Relaxed crystal structures

LiCaRhH6 (F-43m), relaxed in r2SCAN:
{"group": "F-43m", "cell": {"a": 6.98}, "sites": [["Li", "4a", 0, 0, 0], ["Ca", "4b", 0.5, 0.5, 0.5], ["Rh", "4c", 0.25, 0.25, 0.25], ["H", "24g", 0.0139, 0.25, 0.25]]}

Ca2OsH6 (Fm-3m), relaxed in r2SCAN:
{"group": "Fm-3m", "cell": {"a": 7.213}, "sites": [["Ca", "8c", 0.25, 0.25, 0.25], ["Os", "4a", 0, 0, 0], ["H", "24e", 0.2376, 0, 0]]}

RbCaIrH6 (P3m1), relaxed in r2SCAN:
{"group": "P3m1", "cell": {"a": 5.098, "c": 5.776}, "sites": [["Rb", "1a", 0, 0, 0], ["Ca", "1b", "1/3", "2/3", 0.4834], ["Ir", "1c", "2/3", "1/3", 0.3873], ["H", "3d", 0.519, 0.481, 0.2073], ["H", "3d", 0.8221, 0.1779, 0.5536]]}

CaOsBeH6 (P3m1), relaxed in PBE:
{"group": "P3m1", "cell": {"a": 5.111, "c": 4.391}, "sites": [["Os", "1a", 0, 0, 0], ["Be", "1a", 0, 0, 0.5005], ["Ca", "1b", "1/3", "2/3", 0.1687], ["H", "3d", 0.8436, 0.1564, 0.2269], ["H", "3d", 0.1507, 0.8493, 0.7476]]}

CaRuBeH6 (P3m1), relaxed in r2SCAN:
{"group": "P3m1", "cell": {"a": 5.03, "c": 4.328}, "sites": [["Ru", "1a", 0, 0, 0], ["Be", "1a", 0, 0, 0.5016], ["Ca", "1b", "1/3", "2/3", 0.1863], ["H", "3d", 0.8456, 0.1544, 0.2345], ["H", "3d", 0.1515, 0.8485, 0.7471]]}

LiCaIrH6 (P3m1), relaxed in r2SCAN:
{"group": "P3m1", "cell": {"a": 5.118, "c": 5.008}, "sites": [["Ir", "1a", 0, 0, 0], ["Li", "1a", 0, 0, 0.5019], ["Ca", "1b", "1/3", "2/3", 0.1071], ["H", "3d", 0.845, 0.155, 0.1904], ["H", "3d", 0.1473, 0.8527, 0.7923]]}

RbCaIrH6 (R3m), relaxed in r2SCAN:
{"group": "R3m", "cell": {"a": 5.148, "c": 17.361}, "sites": [["Ir", "3a", 0, 0, 0], ["Ca", "3a", 0, 0, 0.7001], ["Rb", "3a", 0, 0, 0.2116], ["H", "9b", 0.1544, 0.8456, 0.055], ["H", "9b", 0.8524, 0.1476, 0.941]]}

KCaIrH6 (F-43m), relaxed in r2SCAN:
{"group": "F-43m", "cell": {"a": 7.52}, "sites": [["K", "4a", 0, 0, 0], ["Ca", "4b", 0.5, 0.5, 0.5], ["Ir", "4c", 0.25, 0.25, 0.25], ["H", "24g", 0.0276, 0.25, 0.25]]}

CaOsBeH6 (R3m), relaxed in PBE:
{"group": "R3m", "cell": {"a": 4.516, "c": 14.174}, "sites": [["Os", "3a", 0, 0, 0], ["Ca", "3a", 0, 0, 0.7874], ["Be", "3a", 0, 0, 0.3344], ["H", "9b", 0.174, 0.826, 0.0762], ["H", "9b", 0.8277, 0.1723, 0.9305]]}

RbCaRhH6 (R3m), relaxed in r2SCAN:
{"group": "R3m", "cell": {"a": 5.142, "c": 17.376}, "sites": [["Rh", "3a", 0, 0, 0], ["Ca", "3a", 0, 0, 0.6997], ["Rb", "3a", 0, 0, 0.2113], ["H", "9b", 0.1532, 0.8468, 0.0546], ["H", "9b", 0.8527, 0.1473, 0.942]]}

KCaIrH6 (P3m1), relaxed in r2SCAN:
{"group": "P3m1", "cell": {"a": 5.066, "c": 5.337}, "sites": [["K", "1a", 0, 0, 0], ["Ca", "1b", "1/3", "2/3", 0.4791], ["Ir", "1c", "2/3", "1/3", 0.3631], ["H", "3d", 0.5174, 0.4826, 0.1694], ["H", "3d", 0.8229, 0.1771, 0.5434]]}

BaCaIrH7 (P3m1), relaxed in PBE:
{"group": "P3m1", "cell": {"a": 4.995, "c": 5.877}, "sites": [["Ba", "1a", 0, 0, 0], ["Ca", "1b", "1/3", "2/3", 0.4878], ["Ir", "1c", "2/3", "1/3", 0.6191], ["H", "1b", "1/3", "2/3", 0.1123], ["H", "3d", 0.5136, 0.4864, 0.7919], ["H", "3d", 0.8257, 0.1743, 0.4522]]}

LiCaIrH6 (R3m), relaxed in r2SCAN:
{"group": "R3m", "cell": {"a": 5.1, "c": 13.855}, "sites": [["Ir", "3a", 0, 0, 0], ["Ca", "3a", 0, 0, 0.3717], ["Li", "3a", 0, 0, 0.8171], ["H", "9b", 0.8439, 0.1561, 0.0699], ["H", "9b", 0.146, 0.854, 0.926]]}
